Relaxed structures from a DFT study of these cases:
- solid Rh(C6H8)(C5H4Me) (C6H8 has SMILES C1=CCCC=C1); molecular crystal, 4 formula units per primitive cell, hypothetical packing copied from the Ir analogue
- gaseous Rh(C6H8)(C5H4Me) (C6H8 has SMILES C1=CCCC=C1); 4 formula units per primitive cell, hypothetical packing copied from the Ir analogue

They can include metastable forms, forms that only their symmetry keeps from distorting, and reference structures, such as a clean host or a free molecule. Many lattices were held, and may come from another functional.

The crystal (RhC12H15), relaxed in rev-vdW-DF2 with the lattice free:
{"group": "P2_1/c", "cell": {"a": 5.769, "b": 27.01, "c": 7.909, "beta": 128.69}, "sites": [["C", "4e", 0.064, 0.5867, 0.984], ["C", "4e", 0.0702, 0.5248, 0.7498], ["C", "4e", 0.0807, 0.7049, 0.8031], ["C", "4e", 0.1358, 0.682, 0.6674], ["C", "4e", 0.1467, 0.1752, 0.0432], ["C", "4e", 0.1933, 0.1545, 0.2378], ["C", "4e", 0.202, 0.0561, 0.9102], ["C", "4e", 0.2308, 0.5435, 0.9823], ["C", "4e", 0.2315, 0.2144, 0.8246], ["C", "4e", 0.2546, 0.0859, 0.6489], ["C", "4e", 0.3719, 0.196, 0.0373], ["C", "4e", 0.401, 0.0692, 0.8663], ["H", "4e", 0.004, 0.0146, 0.2348], ["H", "4e", 0.0319, 0.1249, 0.1913], ["H", "4e", 0.164, 0.1836, 0.3215], ["H", "4e", 0.1831, 0.6064, 0.1389], ["H", "4e", 0.2199, 0.5259, 0.7079], ["H", "4e", 0.2479, 0.7151, 0.9725], ["H", "4e", 0.2558, 0.5135, 0.0882], ["H", "4e", 0.3016, 0.051, 0.0808], ["H", "4e", 0.3391, 0.2318, 0.7657], ["H", "4e", 0.3506, 0.672, 0.7121], ["H", "4e", 0.3573, 0.5707, 0.5105], ["H", "4e", 0.3802, 0.1007, 0.5993], ["H", "4e", 0.3906, 0.6968, 0.3277], ["H", "4e", 0.4191, 0.1394, 0.3552], ["H", "4e", 0.4586, 0.5553, 0.0544], ["Rh", "4e", 0.1384, 0.1316, 0.8021]]}

A free molecule (12 C, 15 H and 1 Rh atoms), relaxed in rev-vdW-DF2:
28
pbc="F F F"
H 2.167 2.839 -1.901
H 1.961 1.155 -2.436
H 2.607 1.502 -0.812
H 2.133 -1.287 1.502
H 1.663 -2.957 1.167
H -0.132 -2.735 2.64
H 0.353 -1.067 2.964
H 1.697 -1.381 -0.935
H -1.951 -0.934 2.063
H -0.53 -2.215 -1.813
H -2.519 -1.966 -0.18
H -1.909 2.228 1.32
H -2.883 1.753 -1.16
H 0.804 2.331 1.161
H -0.775 1.474 -2.841
C 1.878 1.827 -1.569
C 1.287 -1.916 1.179
C 0.102 -1.769 2.152
C 0.873 -1.505 -0.221
C -1.124 -1.257 1.42
C -0.386 -1.929 -0.769
C -1.489 -1.792 0.137
C -1.315 2.068 0.423
C -1.832 1.828 -0.892
C 0.118 2.111 0.347
C -0.725 1.68 -1.773
C 0.487 1.831 -1.015
Rh -0.562 0.082 -0.159
